Relaxed surfaces of O3B5N3 (Ama2)

Miller indices refer to the conventional cell with roughly a = 14.9 Å, b = 3.7 Å, c = 7.8 Å. A slab's termination, or an adsorbate's site, needn't be the most stable one. Unless it was free, the lattice is the bulk crystal's, which may come from another functional.

A (100) slab (20 B, 12 N and 12 O atoms), relaxed in r2SCAN:
44
Lattice="3.7328 0 0 0 7.7992 0 0 0 28.036" pbc="T T F"
O 2.193 6.52 7.617
O 2.1 1.289 8.058
B 2.613 5.179 8.094
O 0.222 5.292 8.194
B 1.754 7.712 8.235
B 1.855 2.35 8.999
N 2.198 3.846 8.954
B 0.225 6.144 9.295
N 0.841 7.425 9.301
N 1.288 1.859 10.284
B 2.448 4.421 10.295
B 0.728 0.52 10.404
N 3.169 5.702 10.397
B 1.362 2.584 11.529
N 1.996 3.875 11.559
B 3.231 6.481 11.613
N 0.122 7.795 11.622
O 0.899 2.018 12.69
O 2.698 5.927 12.739
B 0.332 0.78 12.821
B 2.161 4.662 12.779
O 0.06 0.271 14.048
O 1.807 4.17 13.988
B 1.534 4.68 15.215
B 3.438 0.762 15.257
O 2.901 2.028 15.297
O 0.968 5.918 15.346
B 2.368 2.581 16.423
N 1.744 3.895 16.414
B 0.504 6.484 16.507
N 3.603 7.775 16.477
N 2.43 1.802 17.639
B 1.138 4.42 17.632
B 3.152 0.521 17.741
N 0.579 5.759 17.752
B 1.641 2.245 18.741
N 1.026 3.525 18.735
B 0.012 6.249 19.037
N 3.402 7.745 19.082
O 1.645 1.393 19.842
B 0.113 3.812 19.801
B 2.986 1.279 19.942
O 3.499 5.189 19.978
O 3.406 2.62 20.419

A (100) slab (10 B, 6 N and 6 O atoms), relaxed in r2SCAN with the first 7 atoms held:
22
Lattice="4.3232 0 0 2.7118 3.367 0 0 0 26.8112" pbc="T T F"
N 2.929 3.305 11.57
B 4.377 3.305 11.557
O 5.094 3.318 12.719
B 6.463 3.313 12.793
O 0.008 0.004 14.018
B 6.634 2.955 15.243
O 5.779 1.886 15.317
O 2.826 3.221 6.645
B 6.482 3.267 7.771
O 5.078 3.281 7.879
B 4.373 3.285 9.039
N 2.927 3.29 9.058
N 5.085 3.296 10.311
B 6.533 3.296 10.294
N 4.414 0.211 16.475
B 5.32 1.34 16.471
N 5.76 1.904 17.742
B 6.67 3.03 17.722
N 4.407 0.23 19.003
B 5.297 1.365 18.985
O 5.732 1.951 20.169
B 6.597 2.97 20.176

A (111) slab (40 B, 24 N and 24 O atoms), relaxed in r2SCAN with the first 36 atoms held:
88
Lattice="4.3232 0 0 -2.7118 15.2327 0 0 0 26.0893" pbc="T T F"
B -1.083 6.218 10.764
B -2.227 15.105 10.751
N -0.294 7.413 11.027
B 1.154 7.426 11.029
O -1.767 13.85 11.03
B 0.485 2.316 11.305
B -1.006 8.648 11.303
N 1.867 8.648 11.303
N 0.93 0.971 11.571
N -0.294 9.882 11.587
B 1.154 9.869 11.583
O 1.871 11 11.853
B -1.083 11.073 11.865
O 0.945 3.328 12.098
B -0.912 13.541 12.057
O -0.503 12.255 12.192
B 1.839 0.721 12.673
N -0.423 14.597 12.932
B 1.8 3.164 13.157
N 2.289 1.834 13.492
O 2.209 4.266 13.833
B 1.629 5.474 14.048
B 0.485 14.361 14.035
O 0.259 5.545 14.069
B -0.457 6.682 14.313
N 2.418 6.668 14.311
O 0.945 13.106 14.314
B 3.197 1.571 14.589
N 0.255 7.904 14.587
B 1.706 7.904 14.587
N 3.641 0.227 14.855
B -0.457 9.125 14.867
N 2.418 9.138 14.87
O 0.259 10.255 15.137
B 1.629 10.329 15.148
B 1.8 12.797 15.341
O 0.824 6.006 6.348
B 1.073 4.766 6.623
N 1.341 3.525 6.852
B 0.279 7.14 6.936
O -1.079 7.169 6.985
N 1.082 8.244 7.39
B 2.53 8.265 7.41
B 2.149 0.632 7.581
N -1.078 9.43 7.842
B 0.371 9.438 7.847
O -0.261 14.599 7.777
B 2.185 3.153 7.922
N 2.56 1.773 8.247
B -1.787 10.619 8.259
N 1.089 10.625 8.261
O -1.065 11.719 8.619
B 0.303 11.793 8.634
O 2.689 4.128 8.751
B 0.617 14.262 8.846
O 0.899 12.958 9.002
B 3.473 1.485 9.378
N 3.874 0.106 9.637
B 3.468 3.926 9.862
N -0.399 2.583 10.182
O -0.491 5.011 10.575
O 1.872 6.298 10.73
O 3.675 2.589 15.343
O 2.214 11.509 15.449
B -2.435 15.221 15.933
N -2.006 13.849 16.184
B 0.206 2.42 16.427
N 0.794 1.109 16.66
O 0.66 3.526 17.068
B 0.08 4.731 17.305
O 3.037 4.823 17.276
B -1.094 13.593 17.284
B 1.884 0.931 17.634
N 0.872 5.923 17.59
B 2.321 5.938 17.594
O -0.617 12.353 17.582
B 0.161 7.154 17.897
N 3.033 7.154 17.9
O 2.714 1.858 18.042
N -0.598 14.756 18.045
N 0.873 8.39 18.176
B 2.322 8.376 18.184
O -1.284 9.511 18.427
B 0.085 9.585 18.456
B 0.313 12.07 18.621
O 0.673 10.765 18.773
B 0.285 14.171 18.921
N 0.9 13.132 19.395

A (011) slab (40 B, 24 N and 24 O atoms), relaxed in r2SCAN with the first 27 atoms held:
88
Lattice="4.3232 0 0 0 14.856 0 0 0 26.648" pbc="T T F"
B 3.708 2.461 11.085
B 3.708 4.967 11.085
O 4.168 1.299 11.635
N 4.152 3.714 11.642
O 4.168 6.129 11.635
B 0.7 1.225 12.704
B 0.7 6.203 12.704
B 0.739 3.714 12.772
O 1.108 0 13.12
O 1.108 7.428 13.12
B 0.528 8.653 13.062
O 3.482 8.727 13.067
N 1.318 9.876 13.054
B 2.766 9.889 13.054
B 0.605 11.142 13.05
N 3.478 11.142 13.051
N 1.318 12.408 13.054
B 2.766 12.395 13.054
B 0.528 13.631 13.062
O 3.482 13.557 13.067
N 1.189 2.448 13.324
N 1.189 4.98 13.324
B 2.097 2.461 14.452
B 2.097 4.967 14.452
O 2.556 1.299 15.002
N 2.541 3.714 15.009
O 2.556 6.129 15.002
N 1.968 3.715 7.951
B 0.931 2.708 8.081
N 4.189 3.715 8.143
B 0.931 4.722 8.082
O 1.13 1.446 8.486
O 1.13 5.984 8.487
B 2.943 3.714 9.096
B 2.185 1.269 9.416
B 2.185 6.16 9.417
B 1.903 8.648 9.732
O 0.534 8.727 9.736
N 2.692 9.875 9.715
B 4.14 9.889 9.712
N 0.53 11.142 9.7
B 1.98 11.143 9.704
N 2.692 12.41 9.714
B 4.14 12.396 9.711
O 0.535 13.558 9.734
B 1.903 13.637 9.73
O 2.492 0 9.784
O 2.492 7.429 9.786
N 2.87 2.429 9.922
N 2.87 5 9.922
B 3.419 6.209 16.05
B 3.422 1.222 16.059
B 3.464 3.703 16.121
B 3.256 8.658 16.449
B 1.17 9.893 16.447
N 1.883 11.142 16.442
B 3.333 11.145 16.438
B 1.17 12.397 16.436
N 4.045 12.408 16.441
O 1.887 13.556 16.449
B 3.256 13.634 16.438
O 3.836 0 16.481
O 3.83 7.426 16.493
O 1.886 8.727 16.484
N 4.045 9.876 16.45
N 3.928 2.443 16.674
N 3.914 4.987 16.666
B 0.531 2.438 17.793
B 0.502 4.968 17.762
N 0.972 3.747 18.299
O 0.978 6.149 18.336
O 1.041 1.313 18.356
B 1.837 6.272 19.334
B 1.942 1.289 19.441
B 1.884 3.587 19.376
N 2.582 12.42 19.842
B 4.031 12.406 19.839
O 0.423 13.561 19.814
B 1.793 13.668 19.822
O 2.354 0.045 19.867
N 2.417 2.539 19.946
O 2.338 7.359 19.896
O 0.432 8.719 19.905
B 1.793 8.659 19.888
N 2.588 9.863 19.886
B 4.038 9.894 19.883
N 0.422 11.141 19.866
B 1.873 11.154 19.864

A (211) slab (40 B, 24 N and 24 O atoms), relaxed in r2SCAN with the first 35 atoms held:
88
Lattice="4.3232 0 0 -1.1003 16.3109 0 0 0 25.1907" pbc="T T F"
O 2.556 2.023 10.381
N 2.8 14.284 10.4
B 2.35 15.666 10.42
B 0.605 7.395 10.674
N 3.478 7.395 10.674
N 1.318 8.547 11.2
B 2.766 8.534 11.194
N 3.9 0.28 11.445
B 3.411 1.65 11.386
B -0.615 13.831 11.433
O -0.156 12.546 11.454
O 3.482 9.587 11.686
B 0.528 9.657 11.712
O 3.82 2.594 12.27
O 1.108 10.749 12.27
B 0.7 12.036 12.397
N -0.171 14.742 12.458
B -0.615 16.113 12.467
B 3.24 3.733 12.723
O 1.871 3.799 12.758
N -0.294 4.85 13.221
B 1.154 4.863 13.226
O 0.945 0.633 13.448
N 1.189 12.894 13.467
B 0.739 14.275 13.486
N 1.867 6.005 13.74
B 3.317 6.005 13.74
B 1.154 7.144 14.26
N -0.294 7.156 14.266
B 1.8 0.26 14.453
O 2.556 11.155 14.52
B 2.097 12.441 14.5
N 1.189 15.201 14.512
O 1.871 8.197 14.752
B 3.24 8.267 14.779
N 0.394 15.873 7.169
B 1.154 0.784 7.453
O 2.119 5.74 7.495
O -0.254 4.239 7.596
B 3.5 5.577 7.593
B 1.352 6.912 7.647
N -0.107 6.889 7.673
N 1.982 8.199 7.848
B 3.436 8.23 7.885
B 1.205 9.437 8.133
N -0.245 9.547 8.169
O 1.849 14.024 8.167
B 1.241 15.299 8.174
N 1.159 1.931 8.257
B 0.601 3.389 8.371
O 1.867 10.583 8.424
B 3.195 10.871 8.488
O 3.393 12.217 8.854
B 2.66 13.449 9.121
N 1.496 16.182 9.336
B 2.113 1.263 9.358
O 1.048 3.916 9.536
B 0.515 5.026 10.076
O 3.469 5.046 10.209
N 1.315 6.174 10.415
B 2.756 6.183 10.43
O 2.049 1.176 15.389
O -0.526 9.351 15.409
B 2.239 14.783 15.398
B 3.432 10.671 15.455
N 2.589 13.368 15.474
O 2.968 15.642 16.127
B -0.773 12.955 16.436
N -0.341 11.546 16.491
B 1.522 1.414 16.714
O 0.117 1.705 16.7
B -0.338 15.429 17.021
B 3.729 2.672 17.242
N 2.293 2.612 17.353
N -0.176 13.96 17.352
O 1.589 0.046 17.472
B 0.61 11.202 17.535
B 1.591 3.796 17.646
O 0.995 9.802 17.609
N 0.14 3.882 17.677
B 1.505 8.681 17.71
N 2.314 5.103 17.868
B 3.763 5.075 17.864
B 1.508 6.238 17.94
O 2.089 7.575 17.902
O 0.157 6.282 18.004
B 0.647 13.206 18.117
N 1.192 12.065 18.465
